Relaxed structures from a DFT study of these cases:
- Hf(NO3)4 adsorbed on a full inhibitor layer of (dimethylamino)trimethylsilane (bound by SiMe3(NMe2) → SiC5H14N* + ½ H2; 2.0 per nm²) on bare W(110)
- the reaction Hf(NO3)4 → HfN4O12* (with its ring open) at a full inhibitor layer of (dimethylamino)trimethylsilane (bound by SiMe3(NMe2) → SiC5H14N* + ½ H2; 2.0 per nm²) on bare W(110)
- the reaction Hf(NO3)4 → HfN4O12* (with its ring open) at a full inhibitor layer of (dimethylamino)trimethylsilane (bound by SiMe3(NMe2) → SiC5H14N* + ½ H2; 2.0 per nm²), less one molecule per cell, on bare W(110)

They can include metastable forms and reference structures, such as a clean host or a free molecule. Learned potentials proposed many of the starting structures, and made any amorphous part.

A slab (C15H42HfN7O12Si3W84), relaxed in r2SCAN+rVV10 with the first 42 atoms held:
164
Lattice="12.9382 0 0 -5.9863 11.47 0 0 0 30" pbc="T T F"
W 3.862 0.273 6
W 11.586 0.819 6
W 6.373 1.365 6
W 1.159 1.912 6
W 8.883 2.458 6
W 3.669 3.004 6
W -1.545 3.55 6
W 6.179 4.096 6
W 0.965 4.643 6
W 8.69 5.189 6
W 3.476 5.735 6
W -1.738 6.281 6
W 5.986 6.827 6
W 0.772 7.374 6
W 8.497 7.92 6
W 3.283 8.466 6
W -1.931 9.012 6
W 5.793 9.558 6
W 0.579 10.104 6
W -4.635 10.651 6
W 3.09 11.197 6
W 0 0 8.235
W 7.724 0.546 8.235
W 2.51 1.092 8.235
W 10.235 1.639 8.235
W 5.021 2.185 8.235
W -0.193 2.731 8.235
W 7.531 3.277 8.235
W 2.317 3.823 8.235
W 10.042 4.37 8.235
W 4.828 4.916 8.235
W -0.386 5.462 8.235
W 7.338 6.008 8.235
W 2.124 6.554 8.235
W -3.09 7.101 8.235
W 4.635 7.647 8.235
W -0.579 8.193 8.235
W 7.145 8.739 8.235
W 1.931 9.285 8.235
W -3.283 9.832 8.235
W 4.441 10.378 8.235
W -0.772 10.924 8.235
W 5.806 9.548 10.442
W 3.87 0.269 10.472
W 11.586 0.824 10.472
W 6.371 1.38 10.466
W 1.167 1.918 10.477
W 8.884 2.46 10.492
W 3.67 2.987 10.472
W -1.542 3.549 10.465
W 6.183 4.112 10.476
W 0.955 4.638 10.474
W 8.685 5.183 10.489
W 3.47 5.724 10.464
W -1.745 6.264 10.484
W 5.98 6.829 10.467
W 0.776 7.386 10.478
W 8.489 7.904 10.476
W 3.283 8.472 10.472
W -1.934 9.011 10.466
W 0.585 10.112 10.483
W -4.623 10.668 10.476
W 3.073 11.188 10.474
W 0.026 0.027 12.611
W 10.276 1.65 12.621
W 5.065 2.178 12.61
W 2.292 3.86 12.636
W 4.783 4.918 12.616
W -0.408 5.472 12.629
W 2.117 6.574 12.617
W -3.118 7.089 12.64
W 4.593 7.673 12.591
W -0.592 8.184 12.617
W 7.131 8.771 12.602
W -3.276 9.817 12.61
W 4.435 10.356 12.614
W -0.74 10.916 12.602
W 7.772 0.517 12.679
W 2.525 1.074 12.749
W -0.175 2.711 12.688
W 7.558 3.26 12.67
W 9.991 4.379 12.728
W 7.288 6.061 12.727
W 1.885 9.243 12.796
C 9.426 0.248 14.316
H 4.291 10.913 14.479
C 0.828 3.502 14.552
H 1.871 3.981 14.632
H 7.899 3.324 14.732
C 8.916 3.842 14.657
H 9.958 1.116 14.792
H 4.672 1.583 14.994
H 5.014 5.692 15.035
H -3.078 7.467 15.021
N 2.597 1.205 15.1
H 0.244 4.288 15.057
N 7.096 6.091 15.086
N 1.817 9.312 15.137
H 12.499 0.083 15.211
H 9.54 3.124 15.202
H 7.719 8.123 15.224
H 5.966 7.867 15.288
H 0.041 8.162 15.276
H -0.221 9.92 15.271
H 3.693 3.02 15.351
H 6.03 4.265 15.366
H 2.186 7.241 15.35
H 3.639 8.256 15.433
H -4.108 10.691 15.366
H -2.346 10.863 15.414
C 3.795 1.954 15.551
C 5.916 5.33 15.565
C 6.933 7.469 15.612
C 0.426 9.126 15.639
H 6.302 0.768 15.658
Si 1.097 2.057 15.718
Si 8.631 5.342 15.729
C 2.594 8.186 15.732
Si 2.435 10.944 15.712
C -3.291 11.324 15.715
H -2.019 6.303 15.805
C -3.031 6.705 15.821
C -0.253 0.806 16.015
H 11.757 1.36 16.18
C 7.072 0.552 16.393
H 3.987 1.791 16.618
H 5.752 5.489 16.638
H 7.533 1.502 16.683
H 6.965 7.48 16.71
H 0.408 9.111 16.733
O -1.419 4.027 16.833
H -3.177 7.26 16.756
H 2.512 8.181 16.822
H 4.504 10.07 16.843
H -3.311 11.386 16.811
H -0.033 0.246 16.93
C 3.617 10.638 17.13
H 6.618 0.112 17.286
C 1.543 2.686 17.432
H 2.133 3.603 17.41
O -0.2 5.773 17.429
H 9.94 0.137 17.511
C 8.294 4.803 17.494
H 7.55 4.005 17.551
N -0.969 4.757 17.682
H 9.214 4.418 17.94
H 2.109 1.945 18.004
H 0.637 2.875 18.01
H 3.13 10.116 17.959
H 7.953 5.628 18.126
O -2.199 9.338 18.35
N -1.54 8.436 18.788
O -0.238 8.421 18.78
O -1.203 4.622 18.949
O 1.97 6.894 18.922
O 3.614 5.436 19.075
N 2.476 5.748 19.271
O -2.028 7.342 19.284
Hf -0.062 6.389 19.54
O 1.593 4.981 19.825
O -0.79 5.641 21.437
O 0.446 7.4 21.405
N -0.202 6.556 22.151
O -0.255 6.612 23.337

A slab (C15H42HfN7O12Si3W84), relaxed in r2SCAN+rVV10 with the first 42 atoms held:
164
Lattice="12.9382 0 0 -5.9863 11.47 0 0 0 30" pbc="T T F"
W 3.862 0.273 6
W 11.586 0.819 6
W 6.373 1.365 6
W 1.159 1.912 6
W 8.883 2.458 6
W 3.669 3.004 6
W -1.545 3.55 6
W 6.179 4.096 6
W 0.965 4.643 6
W 8.69 5.189 6
W 3.476 5.735 6
W -1.738 6.281 6
W 5.986 6.827 6
W 0.772 7.374 6
W 8.497 7.92 6
W 3.283 8.466 6
W -1.931 9.012 6
W 5.793 9.558 6
W 0.579 10.104 6
W -4.635 10.651 6
W 3.09 11.197 6
W 0 0 8.235
W 7.724 0.546 8.235
W 2.51 1.092 8.235
W 10.235 1.639 8.235
W 5.021 2.185 8.235
W -0.193 2.731 8.235
W 7.531 3.277 8.235
W 2.317 3.823 8.235
W 10.042 4.37 8.235
W 4.828 4.916 8.235
W -0.386 5.462 8.235
W 7.338 6.008 8.235
W 2.124 6.554 8.235
W -3.09 7.101 8.235
W 4.635 7.647 8.235
W -0.579 8.193 8.235
W 7.145 8.739 8.235
W 1.931 9.285 8.235
W -3.283 9.832 8.235
W 4.441 10.378 8.235
W -0.772 10.924 8.235
W 5.807 9.549 10.442
W 3.869 0.269 10.471
W 11.586 0.824 10.471
W 6.369 1.379 10.465
W 1.167 1.917 10.476
W 8.883 2.46 10.491
W 3.67 2.985 10.47
W -1.542 3.549 10.464
W 6.183 4.111 10.474
W 0.955 4.639 10.474
W 8.686 5.184 10.489
W 3.471 5.725 10.46
W -1.745 6.265 10.485
W 5.98 6.831 10.466
W 0.775 7.387 10.479
W 8.49 7.905 10.478
W 3.282 8.473 10.474
W -1.933 9.012 10.469
W 0.583 10.111 10.484
W -4.622 10.669 10.477
W 3.072 11.187 10.475
W 0.027 0.03 12.612
W 10.272 1.65 12.621
W 5.061 2.176 12.605
W 2.294 3.862 12.628
W 4.783 4.919 12.611
W -0.404 5.468 12.635
W 2.122 6.574 12.613
W -3.116 7.087 12.643
W 4.594 7.673 12.589
W -0.584 8.187 12.621
W 7.133 8.772 12.604
W -3.273 9.822 12.613
W 4.439 10.362 12.613
W -0.74 10.913 12.611
W 7.771 0.513 12.673
W -0.18 2.709 12.683
W 7.555 3.26 12.668
W 9.99 4.374 12.726
W 7.285 6.058 12.722
W 2.521 1.079 12.756
W 1.894 9.232 12.811
C 9.402 0.266 14.319
C 0.801 3.552 14.53
H 4.236 10.911 14.5
H 1.848 4.027 14.611
H 7.892 3.344 14.729
C 8.917 3.846 14.656
H 9.941 1.124 14.8
H -3.104 7.491 14.932
H 4.659 1.692 14.997
H 0.222 4.346 15.032
H 5.019 5.706 15.047
N 2.584 1.268 15.106
N 7.1 6.102 15.079
H 12.492 0.125 15.238
H 9.532 3.127 15.209
H 7.726 8.136 15.192
N 1.968 9.277 15.157
H 3.647 3.104 15.346
H 5.976 7.876 15.287
H 6.035 4.28 15.378
H 2.751 7.322 15.351
H 3.972 8.605 15.362
H -0.15 9.454 15.366
H -4.107 10.754 15.413
H -2.347 10.933 15.438
H 5.959 0.255 15.519
C 3.771 2.041 15.549
H 0.488 7.808 15.503
C 5.924 5.347 15.572
C 6.947 7.483 15.597
Si 1.074 2.115 15.716
Si 8.642 5.361 15.708
H -2.017 6.367 15.744
C -3.038 6.741 15.746
C 2.976 8.331 15.714
Si 2.342 10.99 15.684
C -3.29 11.396 15.743
C 0.671 8.855 15.762
C -0.263 0.855 16.035
C 6.783 0.406 16.212
H 11.742 1.398 16.206
H 6.981 1.482 16.25
H 3.967 1.886 16.616
H 5.769 5.513 16.646
H -3.2 7.329 16.658
H 6.998 7.505 16.694
H 2.685 0.007 16.837
O -1.422 4.058 16.804
H 2.95 8.328 16.807
H 0.705 8.948 16.851
H -0.027 0.308 16.954
H 4.404 10.487 17.04
H 6.485 0.072 17.21
C 3.418 10.92 17.216
C 1.516 2.774 17.42
H 2.085 3.706 17.393
O -0.354 5.912 17.368
C 8.329 4.853 17.486
H 9.553 0.474 17.575
H 7.592 4.049 17.56
N -1.016 4.826 17.643
H 9.251 4.481 17.937
H 2.102 2.05 17.994
H 0.609 2.947 18.001
H 2.937 10.362 18.024
H 7.985 5.686 18.105
O -2.86 9.216 18.465
O -0.765 8.553 18.676
O 3.476 6.117 18.771
O 1.659 7.363 18.771
N -2.05 8.406 18.819
O -1.208 4.68 18.914
N 2.323 6.279 19.049
O -2.344 7.261 19.351
Hf -0.262 6.578 19.455
O 1.58 5.394 19.63
O 0.178 7.659 21.296
O -0.78 5.736 21.385
N -0.311 6.736 22.07
O -0.329 6.799 23.256

A slab (C15H42HfN7O12Si3W84), relaxed in r2SCAN+rVV10 with the first 42 atoms held:
164
Lattice="12.9382 0 0 -5.9863 11.47 0 0 0 30" pbc="T T F"
W 3.862 0.273 6
W 11.586 0.819 6
W 6.373 1.365 6
W 1.159 1.912 6
W 8.883 2.458 6
W 3.669 3.004 6
W -1.545 3.55 6
W 6.179 4.096 6
W 0.965 4.643 6
W 8.69 5.189 6
W 3.476 5.735 6
W -1.738 6.281 6
W 5.986 6.827 6
W 0.772 7.374 6
W 8.497 7.92 6
W 3.283 8.466 6
W -1.931 9.012 6
W 5.793 9.558 6
W 0.579 10.104 6
W -4.635 10.651 6
W 3.09 11.197 6
W 0 0 8.235
W 7.724 0.546 8.235
W 2.51 1.092 8.235
W 10.235 1.639 8.235
W 5.021 2.185 8.235
W -0.193 2.731 8.235
W 7.531 3.277 8.235
W 2.317 3.823 8.235
W 10.042 4.37 8.235
W 4.828 4.916 8.235
W -0.386 5.462 8.235
W 7.338 6.008 8.235
W 2.124 6.554 8.235
W -3.09 7.101 8.235
W 4.635 7.647 8.235
W -0.579 8.193 8.235
W 7.145 8.739 8.235
W 1.931 9.285 8.235
W -3.283 9.832 8.235
W 4.441 10.378 8.235
W -0.772 10.924 8.235
W 6.186 4.113 10.448
W 5.815 9.569 10.443
W 3.873 0.261 10.464
W 11.591 0.82 10.46
W 6.372 1.37 10.46
W 1.16 1.895 10.491
W 8.88 2.48 10.463
W 3.678 2.987 10.453
W -1.524 3.576 10.471
W 0.961 4.63 10.518
W 8.687 5.198 10.484
W 3.471 5.732 10.48
W -1.738 6.275 10.491
W 5.975 6.827 10.462
W 0.769 7.375 10.53
W 8.49 7.906 10.47
W 3.273 8.485 10.472
W -1.924 8.999 10.474
W 0.58 10.094 10.501
W -4.617 10.661 10.461
W 3.069 11.198 10.463
W 10.23 1.703 12.536
W 5.071 2.182 12.562
W 7.531 3.286 12.64
W 4.787 4.918 12.648
W -3.14 7.115 12.643
W 4.641 7.757 12.568
W 7.134 8.798 12.588
W -3.277 9.808 12.579
W 4.437 10.411 12.6
W -0.721 10.886 12.615
W 0.025 0.018 12.718
W 7.762 0.553 12.658
W 2.595 1.052 12.726
W -0.208 2.642 12.718
W 2.305 3.75 12.661
W 9.97 4.397 12.711
W 7.218 6.05 12.703
W 2.229 6.649 12.676
W -0.548 8.17 12.699
W -0.438 5.438 12.814
W 1.921 9.278 12.841
O 3.111 5.2 13.844
N 0.669 4.05 13.898
C 9.497 0.422 14.253
H 4.349 11.075 14.436
H 10.061 1.321 14.637
C 8.832 3.904 14.629
O -0.163 6.424 14.585
H -3.797 7.619 14.615
C -0.101 1.105 14.72
H 7.8 3.419 14.669
H -0.175 2.205 14.888
H 4.787 0.042 15.026
N 2.875 0.917 15.094
H 4.403 2.383 15.075
N 6.93 5.966 15.072
H -2.293 6.737 15.117
H 7.202 8.068 15.145
H 11.915 0.724 15.178
H 9.406 3.16 15.18
H 4.906 5.345 15.199
N 2.143 9.598 15.198
H -2.516 10.329 15.171
O 0.855 4.097 15.268
H 5.535 7.513 15.311
H 3.061 7.693 15.304
H 4.18 9.059 15.302
H 6.08 4.024 15.362
C -3.328 6.947 15.38
H -4.614 9.623 15.351
H 6.436 1.179 15.504
H 2.787 3.016 15.481
H 0.577 8.238 15.54
C -2.175 11.314 15.493
C 3.467 2.176 15.616
C 5.883 5.065 15.611
C 6.57 7.299 15.582
H 0.092 9.918 15.582
Si 8.568 5.43 15.673
C 3.225 8.701 15.689
Si 2.546 11.29 15.728
Si 1.257 0.577 15.878
C 0.877 9.224 15.87
C -4.874 10.223 16.222
C 7.126 0.896 16.295
O -1.904 4.694 16.318
H -3.291 7.605 16.253
Hf 0.112 5.558 16.415
H 7.02 10.009 16.47
H -2.028 11.298 16.583
H 7.598 1.81 16.672
H 3.707 2.082 16.682
H 5.808 5.17 16.699
H 6.657 7.354 16.676
H 3.254 8.66 16.778
H 0.993 9.225 16.96
H 4.631 10.693 17.01
H 6.582 0.441 17.127
N -1.681 3.648 17.067
O 1.759 6.807 17.147
O -0.995 7.442 17.076
H -4.257 9.915 17.07
C 3.668 11.16 17.222
O 10.406 2.82 17.266
O -0.516 3.603 17.522
C 8.34 5.147 17.519
H 9.847 0.688 17.613
C 1.316 1.326 17.584
H 1.511 2.392 17.624
O 1.93 4.722 17.585
H 7.943 4.156 17.746
N 2.484 5.858 17.657
H 7.653 5.883 17.945
H 3.191 10.585 18.021
H 0.367 1.143 18.095
H 9.283 5.252 18.056
O 3.568 6.066 18.125
H 2.094 0.81 18.155
N -1.055 7.131 18.322
O -0.54 5.989 18.583
O -1.554 7.842 19.148

A slab (C10H28HfN6O12Si2W84), relaxed in r2SCAN+rVV10 with the first 42 atoms held:
143
Lattice="12.9382 0 0 -5.9863 11.47 0 0 0 27.5" pbc="T T F"
W 3.862 0.273 6
W 11.586 0.819 6
W 6.373 1.365 6
W 1.159 1.912 6
W 8.883 2.458 6
W 3.669 3.004 6
W -1.545 3.55 6
W 6.179 4.096 6
W 0.965 4.643 6
W 8.69 5.189 6
W 3.476 5.735 6
W -1.738 6.281 6
W 5.986 6.827 6
W 0.772 7.374 6
W 8.497 7.92 6
W 3.283 8.466 6
W -1.931 9.012 6
W 5.793 9.558 6
W 0.579 10.104 6
W -4.635 10.651 6
W 3.09 11.197 6
W 0 0 8.235
W 7.724 0.546 8.235
W 2.51 1.092 8.235
W 10.235 1.639 8.235
W 5.021 2.185 8.235
W -0.193 2.731 8.235
W 7.531 3.277 8.235
W 2.317 3.823 8.235
W 10.042 4.37 8.235
W 4.828 4.916 8.235
W -0.386 5.462 8.235
W 7.338 6.008 8.235
W 2.124 6.554 8.235
W -3.09 7.101 8.235
W 4.635 7.647 8.235
W -0.579 8.193 8.235
W 7.145 8.739 8.235
W 1.931 9.285 8.235
W -3.283 9.832 8.235
W 4.441 10.378 8.235
W -0.772 10.924 8.235
W 6.358 1.383 10.434
W -1.553 3.555 10.447
W -1.92 8.997 10.437
W 3.853 0.235 10.476
W 11.582 0.826 10.492
W 1.157 1.915 10.471
W 8.88 2.467 10.477
W 3.651 2.982 10.495
W 6.175 4.119 10.472
W 0.959 4.631 10.487
W 8.677 5.191 10.481
W 3.469 5.72 10.471
W -1.741 6.262 10.465
W 5.984 6.834 10.469
W 0.79 7.381 10.472
W 8.517 7.923 10.482
W 3.283 8.472 10.476
W 5.811 9.559 10.47
W 0.59 10.11 10.479
W -4.615 10.665 10.511
W 3.075 11.185 10.47
W 7.737 0.539 12.619
W 10.249 1.679 12.591
W 5.092 2.185 12.586
W 7.543 3.256 12.628
W 4.785 4.911 12.624
W -0.423 5.484 12.587
W 2.113 6.555 12.627
W -3.107 7.07 12.605
W 4.583 7.641 12.608
W -0.592 8.183 12.583
W 7.097 8.731 12.644
W 4.391 10.313 12.649
W -0.722 10.904 12.558
W 0.014 0.119 12.661
W -0.208 2.725 12.698
W 2.287 3.87 12.686
W 9.998 4.38 12.704
W 2.579 1.084 12.83
W 7.301 6.066 12.76
W 1.873 9.239 12.799
W -3.177 9.764 12.934
C 9.245 0.296 14.24
O 5.783 10.848 14.192
N 6.868 9.927 14.319
O 0.9 3.284 14.423
H 3.796 10.783 14.475
C 8.965 3.708 14.59
H 9.966 1.037 14.692
O 2.88 1.117 14.652
H 7.921 3.248 14.656
O -3.206 9.923 14.748
H 9.546 2.943 15.118
H 5.06 5.505 15.093
N 7.142 5.895 15.131
H -2.875 7.233 15.068
N 1.731 9.475 15.183
H 6.066 4.049 15.283
H -0.378 9.848 15.277
H 5.832 0.763 15.417
H 0.097 8.138 15.384
H 2.383 7.49 15.509
H 6.056 7.676 15.483
H 7.811 7.874 15.513
O 7.311 10.047 15.534
O 0.454 1.554 15.616
N 1.146 2.621 15.551
C 5.972 5.095 15.568
H 3.676 8.695 15.573
Si 8.698 5.164 15.728
C 0.361 9.159 15.683
Si 2.145 11.201 15.665
C 6.997 7.217 15.793
C 2.64 8.498 15.849
H -1.948 6.017 15.944
C -2.933 6.488 15.875
Hf -4.051 11.36 16.024
C 6.691 0.807 16.086
H 7.074 1.832 16.072
H 5.83 5.167 16.652
H -3.107 7.064 16.791
H 0.323 9.22 16.778
H 6.988 7.104 16.885
H 2.535 8.546 16.938
O -1.966 11.228 16.873
H 4.209 10.702 17.017
H 6.366 0.592 17.104
C 3.245 11.19 17.172
H 9.438 0.763 17.436
H 7.707 3.701 17.515
C 8.442 4.507 17.462
O 2.673 1.23 17.649
O -4.035 9.801 17.641
N 3.833 0.693 17.73
H 9.394 4.103 17.82
O -5.585 11.28 17.767
H 2.757 10.736 18.038
H 8.143 5.288 18.166
N -5.131 10.183 18.217
O 4.658 1.029 18.534
O 7.282 9.543 19.086

A slab (C10H28HfN6O12Si2W84), relaxed in r2SCAN+rVV10 with the first 42 atoms held:
143
Lattice="12.9382 0 0 -5.9863 11.47 0 0 0 27.5" pbc="T T F"
W 3.862 0.273 6
W 11.586 0.819 6
W 6.373 1.365 6
W 1.159 1.912 6
W 8.883 2.458 6
W 3.669 3.004 6
W -1.545 3.55 6
W 6.179 4.096 6
W 0.965 4.643 6
W 8.69 5.189 6
W 3.476 5.735 6
W -1.738 6.281 6
W 5.986 6.827 6
W 0.772 7.374 6
W 8.497 7.92 6
W 3.283 8.466 6
W -1.931 9.012 6
W 5.793 9.558 6
W 0.579 10.104 6
W -4.635 10.651 6
W 3.09 11.197 6
W 0 0 8.235
W 7.724 0.546 8.235
W 2.51 1.092 8.235
W 10.235 1.639 8.235
W 5.021 2.185 8.235
W -0.193 2.731 8.235
W 7.531 3.277 8.235
W 2.317 3.823 8.235
W 10.042 4.37 8.235
W 4.828 4.916 8.235
W -0.386 5.462 8.235
W 7.338 6.008 8.235
W 2.124 6.554 8.235
W -3.09 7.101 8.235
W 4.635 7.647 8.235
W -0.579 8.193 8.235
W 7.145 8.739 8.235
W 1.931 9.285 8.235
W -3.283 9.832 8.235
W 4.441 10.378 8.235
W -0.772 10.924 8.235
W 3.482 5.739 10.444
W 3.874 0.265 10.473
W 11.583 0.828 10.514
W 6.366 1.369 10.488
W 1.129 1.915 10.461
W 8.888 2.447 10.49
W 3.661 2.987 10.487
W -1.553 3.565 10.47
W 6.182 4.097 10.476
W 0.954 4.65 10.482
W 8.689 5.183 10.487
W -1.748 6.281 10.468
W 5.987 6.82 10.466
W 0.772 7.386 10.481
W 8.485 7.898 10.474
W 3.284 8.465 10.471
W -1.937 9.019 10.465
W 5.803 9.548 10.451
W 0.588 10.105 10.483
W -4.635 10.65 10.456
W 3.077 11.183 10.487
W 2.387 3.898 12.592
W 4.82 4.879 12.621
W 2.124 6.539 12.614
W -3.122 7.088 12.642
W 4.601 7.633 12.594
W -0.609 8.222 12.605
W 7.128 8.759 12.615
W -3.316 9.812 12.608
W 4.4 10.281 12.629
W 7.834 0.474 12.672
W 2.531 1.026 12.665
W 10.291 1.611 12.709
W 5.129 2.173 12.691
W -0.229 2.798 12.682
W 7.584 3.222 12.664
W 9.972 4.381 12.674
W -0.403 5.493 12.687
W 7.286 6.029 12.733
W -0.784 10.891 12.651
W 6.936 11.406 12.672
W 1.859 9.231 12.817
O 1.54 2.597 13.863
O -0.662 1.292 14.076
C 9.456 0.16 14.371
O 4.893 0.812 14.357
N 3.487 0.973 14.436
O -0.389 4.315 14.436
H 4.315 10.818 14.514
C 8.96 3.793 14.616
H 7.924 3.331 14.721
H -2.981 7.501 14.846
H 9.98 0.993 14.901
H 5.067 5.537 15.113
N 7.135 6.012 15.071
H 9.553 3.061 15.178
H 7.672 8.077 15.21
N 1.746 9.291 15.167
H 2.087 7.208 15.339
H 5.935 7.732 15.35
H -0.062 8.195 15.314
H 6.135 4.144 15.394
H 3.554 8.201 15.447
H -0.272 9.964 15.373
O 3.091 1.319 15.609
Hf 0.886 1.706 15.605
N -1.028 4.162 15.591
C 6.003 5.206 15.596
Si 8.729 5.338 15.647
C 6.935 7.378 15.617
H 6.47 1.081 15.675
C -3.007 6.771 15.684
C 2.507 8.141 15.737
C 0.36 9.137 15.691
H -1.994 6.401 15.828
Si 2.405 10.91 15.756
O -4.827 11.024 16.042
O -0.735 3.051 16.138
C 7.14 0.644 16.408
O 1.866 3.591 16.365
H -3.274 7.397 16.544
H 5.886 5.359 16.675
H 7.02 7.381 16.709
N 7.028 10.878 16.729
O 12.298 0.463 16.764
H 2.425 8.116 16.828
H 0.369 9.088 16.788
H 7.74 1.446 16.853
H 4.317 9.856 17.031
H 6.54 0.208 17.211
C 3.485 10.532 17.226
O 6.739 9.848 17.273
C 8.568 4.803 17.435
N 1.967 3.157 17.566
H 7.864 3.978 17.565
H 3.912 11.464 17.599
O 1.452 1.981 17.72
H 9.549 4.453 17.769
H 2.883 10.103 18.033
H 8.27 5.616 18.101
O 2.476 3.77 18.456

A slab (C10H28HfN6O12Si2W84), relaxed in r2SCAN+rVV10 with the first 42 atoms held:
143
Lattice="12.9382 0 0 -5.9863 11.47 0 0 0 27.5" pbc="T T F"
W 3.862 0.273 6
W 11.586 0.819 6
W 6.373 1.365 6
W 1.159 1.912 6
W 8.883 2.458 6
W 3.669 3.004 6
W -1.545 3.55 6
W 6.179 4.096 6
W 0.965 4.643 6
W 8.69 5.189 6
W 3.476 5.735 6
W -1.738 6.281 6
W 5.986 6.827 6
W 0.772 7.374 6
W 8.497 7.92 6
W 3.283 8.466 6
W -1.931 9.012 6
W 5.793 9.558 6
W 0.579 10.104 6
W -4.635 10.651 6
W 3.09 11.197 6
W 0 0 8.235
W 7.724 0.546 8.235
W 2.51 1.092 8.235
W 10.235 1.639 8.235
W 5.021 2.185 8.235
W -0.193 2.731 8.235
W 7.531 3.277 8.235
W 2.317 3.823 8.235
W 10.042 4.37 8.235
W 4.828 4.916 8.235
W -0.386 5.462 8.235
W 7.338 6.008 8.235
W 2.124 6.554 8.235
W -3.09 7.101 8.235
W 4.635 7.647 8.235
W -0.579 8.193 8.235
W 7.145 8.739 8.235
W 1.931 9.285 8.235
W -3.283 9.832 8.235
W 4.441 10.378 8.235
W -0.772 10.924 8.235
W 11.574 0.82 10.437
W -1.923 9.01 10.441
W 5.797 9.552 10.446
W 3.861 0.265 10.482
W 6.368 1.381 10.464
W 1.178 1.893 10.481
W 8.881 2.478 10.494
W 3.677 2.982 10.455
W -1.531 3.559 10.488
W 6.185 4.114 10.481
W 0.959 4.627 10.492
W 8.681 5.179 10.482
W 3.462 5.727 10.471
W -1.751 6.259 10.483
W 5.974 6.824 10.463
W 0.78 7.371 10.496
W 8.496 7.91 10.474
W 3.268 8.466 10.48
W 0.58 10.111 10.49
W -4.628 10.658 10.481
W 3.067 11.182 10.471
W 10.24 1.625 12.585
W 5.046 2.179 12.593
W 2.305 3.821 12.616
W 4.82 4.91 12.608
W -3.106 7.141 12.578
W 4.563 7.649 12.596
W -0.62 8.198 12.604
W 7.067 8.682 12.582
W 4.429 10.364 12.612
W -0.759 10.926 12.612
W 7.756 0.54 12.657
W -0.26 2.611 12.663
W 7.565 3.271 12.695
W -0.423 5.501 12.74
W 7.324 6.059 12.718
W 2.116 6.559 12.675
W -3.267 9.834 12.667
W 6.951 11.458 12.653
W 2.531 1.167 12.774
W 9.998 4.365 12.828
W 1.856 9.208 12.825
O -4.398 11.025 13.829
O 1.33 5.084 14.028
C 9.378 0.296 14.296
O -1.458 4.874 14.383
H 4.144 10.891 14.516
O -0.269 2.899 14.679
C 8.82 3.901 14.705
H 9.942 1.139 14.778
H 7.798 3.412 14.796
O 2.28 1.94 15.038
H 6.448 8.317 14.961
H 5.131 6.344 15.058
N 7.247 6.359 15.055
H 9.466 3.193 15.244
H -2.508 7.12 15.189
H 8.231 8.247 15.163
N 1.879 9.383 15.186
H 5.883 4.763 15.329
H 5.785 0.462 15.366
N -1.009 3.983 15.361
C 7.288 7.783 15.449
H -0.237 9.588 15.373
H 2.697 7.453 15.475
H 0.373 7.926 15.491
H 3.893 8.758 15.483
C 5.963 5.825 15.552
Si 2.198 11.128 15.634
O 3.347 4.452 15.685
Hf 1.153 3.862 15.844
Si 8.626 5.41 15.793
C 2.89 8.477 15.804
C 0.566 8.965 15.763
N 1.786 1.118 15.948
C 6.616 0.575 16.063
H 6.84 1.644 16.111
C -2.904 6.601 16.073
H -2.072 6.051 16.513
H 7.144 7.905 16.532
H 5.866 5.961 16.635
O 1.017 1.728 16.702
N 3.681 3.849 16.781
O 0.942 5.842 16.784
H -3.223 7.358 16.795
H 2.822 8.511 16.897
H 0.588 9.029 16.859
H 6.293 0.26 17.061
O 4.817 3.606 17.086
H 4.203 10.745 17.107
C 3.206 11.177 17.212
H 9.318 0.756 17.497
O 2.679 3.507 17.486
H 7.317 4.118 17.507
C 8.135 4.84 17.507
O 0.142 4.154 17.837
N 0.308 5.417 17.835
H 9.01 4.359 17.956
H 2.699 10.677 18.042
H 7.858 5.669 18.164
O -0.085 6.152 18.693
